Relaxed structures from a DFT study of the reaction N-H* + SiMe3(NHSiMe3) → N-SiMe2(NHSiMe3)* + CH4 (first ligand exchange) on β-Si3N4(0001) with 6.0 NH2 and 6.0 NH per nm²

They can include metastable forms, forms that only their symmetry keeps from distorting, and reference structures, such as a clean host or a free molecule. Many lattices were held, and may come from another functional. Learned potentials proposed many of the starting structures, and made any amorphous part.

A slab (5 C, 60 H, 70 N and 47 Si atoms), relaxed in r2SCAN+rVV10 with the first 60 atoms held:
182
Lattice="13.1581 0 0 -6.5791 11.3953 0 0 0 27.5" pbc="T T F"
H 10.907 0.976 6
H 6.859 1.361 6
H 1.971 1.461 6
H 4.328 4.775 6
H 0.28 5.159 6
H 8.55 5.26 6
H -2.251 8.573 6
H 6.859 8.958 6
H 1.971 9.058 6
H 4.546 1.866 6.36
H -0.657 2.727 6.36
H 9.268 3.005 6.359
H -2.033 5.664 6.36
H 5.922 6.525 6.36
H 2.69 6.803 6.359
H 4.546 9.463 6.36
H -0.657 10.323 6.36
H -3.89 10.602 6.359
N 8.772 0 7.197
Si 10.487 0.212 7.197
Si 7.731 1.378 7.197
Si 1.52 2.207 7.197
N -0.203 2.392 7.197
N 4.609 2.426 7.197
N 8.752 2.779 7.197
N 2.193 3.798 7.197
Si 3.908 4.011 7.197
Si 1.152 5.177 7.197
Si 8.099 6.006 7.197
N -1.97 6.225 7.197
N 6.376 6.19 7.197
N 2.173 6.577 7.197
N -4.386 7.597 7.197
Si -2.672 7.809 7.197
Si 7.731 8.975 7.197
Si 1.52 9.804 7.197
N -0.203 9.989 7.197
N 4.609 10.023 7.197
N -4.406 10.375 7.197
N 4.386 0 8.649
N 10.985 1.02 8.649
N 1.97 1.372 8.649
N 6.782 1.406 8.649
Si 5.059 1.591 8.649
Si -1.152 2.42 8.649
Si 9.251 3.586 8.649
N -2.193 3.798 8.649
N 4.406 4.818 8.649
N 0.203 5.205 8.649
N 8.549 5.171 8.649
Si -1.52 5.39 8.649
Si 5.427 6.218 8.649
Si 2.672 7.384 8.649
N 4.386 7.597 8.649
N -2.173 8.617 8.649
N 1.97 8.969 8.649
N 6.782 9.003 8.649
Si 5.059 9.188 8.649
Si -1.152 10.017 8.649
Si -3.908 11.183 8.649
Si 10.493 0.2 10.102
Si 7.738 1.39 10.103
Si 1.505 2.208 10.102
N -0.219 2.393 10.093
N 4.617 2.413 10.094
N 8.761 2.791 10.095
N 2.192 3.799 10.133
Si 3.914 3.997 10.101
Si 1.158 5.189 10.102
Si 8.086 6.006 10.103
N -1.962 6.212 10.094
N 6.361 6.189 10.093
N 2.181 6.591 10.093
N -4.386 7.597 10.133
Si -2.665 7.798 10.102
Si 7.738 8.987 10.102
Si 1.504 9.801 10.107
N -0.219 9.989 10.093
N 4.617 10.009 10.094
N -4.4 10.389 10.094
N 2.193 11.393 10.139
N 4.383 0.002 11.641
N 10.995 1 11.556
N 1.947 1.374 11.556
N 6.797 1.423 11.556
Si 5.077 1.586 11.555
Si -1.163 2.412 11.552
Si 9.244 3.6 11.558
N 10.963 3.799 11.646
N 4.414 4.798 11.555
N 0.215 5.225 11.557
N 8.528 5.173 11.558
Si -1.507 5.387 11.556
Si 5.418 6.204 11.554
Si 2.67 7.4 11.551
N 4.387 7.593 11.642
N -2.167 8.6 11.555
N 1.943 8.968 11.566
N 6.794 9.019 11.557
Si 5.074 9.18 11.552
Si -1.166 10.008 11.553
Si -3.913 11.198 11.555
N -0.153 2.444 12.93
N 4.557 2.449 12.934
N 8.757 2.719 12.94
N -2.024 6.249 12.937
N 6.42 6.221 12.938
N 2.203 6.505 12.935
N -0.164 10.039 12.931
N 4.542 10.035 12.932
N -4.402 10.32 12.938
Si 10.481 0.224 13.016
Si 7.716 1.365 13.027
Si 1.538 2.21 13.017
Si 3.9 4.02 13.016
Si 1.147 5.157 13.016
Si 8.114 6.006 13.022
Si -2.684 7.824 13.018
Si 7.723 8.961 13.02
Si 1.525 9.806 13.035
N 8.773 0.001 13.204
N 2.196 3.798 13.182
N 8.769 7.597 13.182
H 4.14 1.814 13.617
H 9.506 2.681 13.632
H -0.481 3.143 13.6
H -2.449 5.616 13.616
H 2.995 6.392 13.574
H 6.084 6.907 13.616
H 4.134 9.399 13.616
H -3.641 10.269 13.618
H -0.508 10.721 13.609
H 1.87 7.914 14.209
N 10.982 1.111 14.412
N 6.701 1.294 14.415
N 2.091 1.374 14.423
H 11.959 1.385 14.395
N 4.337 4.932 14.419
N 0.143 5.104 14.419
N 8.673 5.173 14.428
N -2.233 8.727 14.418
N 1.99 8.91 14.424
N 6.714 8.898 14.423
H 1.788 0.417 14.546
H 5.316 5.152 14.546
H -0.535 5.845 14.535
H -1.247 8.931 14.526
H 6.055 9.656 14.547
H 6.033 2.037 14.559
H 8.355 4.223 14.569
H 10.77 0.635 15.281
H 7.112 0.966 15.279
H 2.015 1.901 15.283
H 3.916 4.605 15.279
H 0.632 4.907 15.283
H 8.621 5.708 15.285
H -2.627 8.382 15.284
H 7.209 8.698 15.284
H 2.304 11.374 15.405
Si 2.017 9.217 16.118
N 2.263 10.917 16.316
H 9.3 2.59 16.391
H 4.362 8.464 16.432
H 0.146 7.668 16.629
H -0.404 9.352 16.645
H 3.228 7.145 16.723
C 3.397 8.215 16.887
C 0.416 8.686 16.932
H 7.719 2.408 17.17
H 11.678 0.849 17.344
C 8.796 2.267 17.309
Si 9.227 0.49 17.696
H 3.474 8.374 17.968
H 0.486 8.701 18.024
C 11.052 0.397 18.121
H 9.119 2.933 18.115
H 4.795 10.753 18.241
H 0.609 11.27 18.98
H 11.267 0.923 19.057
C 1.686 11.26 19.17
H 1.968 10.235 19.43
H 8.46 0.488 20.049

A slab (5 C, 60 H, 70 N and 47 Si atoms), relaxed in r2SCAN+rVV10 with the first 60 atoms held:
182
Lattice="13.1581 0 0 -6.5791 11.3953 0 0 0 27.5" pbc="T T F"
H 10.907 0.976 6
H 6.859 1.361 6
H 1.971 1.461 6
H 4.328 4.775 6
H 0.28 5.159 6
H 8.55 5.26 6
H -2.251 8.573 6
H 6.859 8.958 6
H 1.971 9.058 6
H 4.546 1.866 6.36
H -0.657 2.727 6.36
H 9.268 3.005 6.359
H -2.033 5.664 6.36
H 5.922 6.525 6.36
H 2.69 6.803 6.359
H 4.546 9.463 6.36
H -0.657 10.323 6.36
H -3.89 10.602 6.359
N 8.772 0 7.197
Si 10.487 0.212 7.197
Si 7.731 1.378 7.197
Si 1.52 2.207 7.197
N -0.203 2.392 7.197
N 4.609 2.426 7.197
N 8.752 2.779 7.197
N 2.193 3.798 7.197
Si 3.908 4.011 7.197
Si 1.152 5.177 7.197
Si 8.099 6.006 7.197
N -1.97 6.225 7.197
N 6.376 6.19 7.197
N 2.173 6.577 7.197
N -4.386 7.597 7.197
Si -2.672 7.809 7.197
Si 7.731 8.975 7.197
Si 1.52 9.804 7.197
N -0.203 9.989 7.197
N 4.609 10.023 7.197
N -4.406 10.375 7.197
N 4.386 0 8.649
N 10.985 1.02 8.649
N 1.97 1.372 8.649
N 6.782 1.406 8.649
Si 5.059 1.591 8.649
Si -1.152 2.42 8.649
Si 9.251 3.586 8.649
N -2.193 3.798 8.649
N 4.406 4.818 8.649
N 0.203 5.205 8.649
N 8.549 5.171 8.649
Si -1.52 5.39 8.649
Si 5.427 6.218 8.649
Si 2.672 7.384 8.649
N 4.386 7.597 8.649
N -2.173 8.617 8.649
N 1.97 8.969 8.649
N 6.782 9.003 8.649
Si 5.059 9.188 8.649
Si -1.152 10.017 8.649
Si -3.908 11.183 8.649
Si 10.493 0.2 10.101
Si 7.738 1.39 10.103
Si 1.506 2.208 10.102
N -0.219 2.393 10.092
N 4.617 2.413 10.094
N 8.761 2.791 10.095
N 2.192 3.799 10.133
Si 3.914 3.998 10.101
Si 1.158 5.19 10.102
Si 8.086 6.006 10.103
N -1.963 6.212 10.094
N 6.361 6.189 10.093
N 2.181 6.591 10.093
N -4.387 7.597 10.133
Si -2.665 7.798 10.101
Si 7.737 8.987 10.102
Si 1.504 9.802 10.107
N -0.219 9.989 10.093
N 4.617 10.009 10.094
N -4.401 10.39 10.094
N 2.193 11.393 10.139
N 4.382 0.002 11.641
N 10.996 1.001 11.555
N 1.947 1.375 11.556
N 6.796 1.423 11.556
Si 5.076 1.586 11.555
Si -1.163 2.413 11.552
Si 9.244 3.601 11.558
N -2.195 3.8 11.645
N 4.413 4.799 11.555
N 0.215 5.226 11.557
N 8.528 5.173 11.558
Si -1.507 5.387 11.555
Si 5.418 6.204 11.554
Si 2.67 7.4 11.552
N 4.388 7.594 11.642
N -2.168 8.6 11.555
N 1.944 8.969 11.566
N 6.793 9.019 11.556
Si 5.074 9.18 11.553
Si -1.167 10.008 11.552
Si -3.914 11.198 11.556
N -0.153 2.446 12.929
N 4.557 2.449 12.934
N 8.756 2.72 12.939
N -2.024 6.25 12.936
N 6.42 6.22 12.938
N 2.202 6.507 12.936
N -0.164 10.037 12.93
N 4.542 10.036 12.931
N -4.403 10.32 12.938
Si 10.482 0.225 13.015
Si 7.716 1.366 13.027
Si 1.539 2.211 13.017
Si 3.9 4.021 13.016
Si 1.147 5.159 13.016
Si 8.114 6.006 13.022
Si -2.685 7.825 13.017
Si 7.722 8.96 13.02
Si 1.525 9.808 13.034
N 8.773 0.003 13.202
N 2.196 3.799 13.182
N 8.768 7.596 13.182
H 4.142 1.815 13.619
H 9.503 2.685 13.633
H -0.481 3.144 13.599
H -2.446 5.616 13.617
H 2.993 6.396 13.577
H 6.082 6.904 13.617
H 4.138 9.402 13.618
H -3.642 10.269 13.617
H -0.511 10.715 13.611
H 1.868 7.921 14.223
N 10.985 1.112 14.41
N 6.703 1.295 14.416
N 2.091 1.374 14.422
H 11.962 1.386 14.389
N 4.339 4.931 14.419
N 0.143 5.105 14.42
N 8.673 5.172 14.428
N -2.234 8.728 14.417
N 1.99 8.918 14.428
N 6.713 8.897 14.423
H 1.789 0.416 14.542
H 5.319 5.147 14.547
H -0.533 5.848 14.537
H -1.249 8.925 14.53
H 6.056 9.656 14.55
H 6.034 2.037 14.562
H 8.352 4.224 14.572
H 10.779 0.631 15.278
H 7.116 0.968 15.28
H 2.012 1.899 15.284
H 3.916 4.605 15.279
H 0.633 4.907 15.283
H 8.625 5.709 15.284
H -2.635 8.388 15.282
H 7.207 8.693 15.283
H 8.896 0.002 15.395
Si 1.995 9.247 16.118
N 2.274 10.943 16.307
H 9.347 2.619 16.396
H 4.315 8.442 16.462
H 0.077 7.751 16.62
H -0.43 9.449 16.602
H 3.147 7.159 16.789
C 3.343 8.23 16.92
C 0.368 8.766 16.912
H 7.762 2.442 17.167
H 11.708 0.847 17.322
C 8.837 2.292 17.31
Si 9.255 0.51 17.686
H 3.422 8.419 17.996
H 0.419 8.794 18.005
C 11.082 0.401 18.101
H 9.162 2.95 18.122
H 4.816 10.754 18.221
H 11.306 0.925 19.037
H 0.636 11.323 18.983
C 1.715 11.286 19.163
H 1.975 10.251 19.409
H 8.511 0.497 20.047
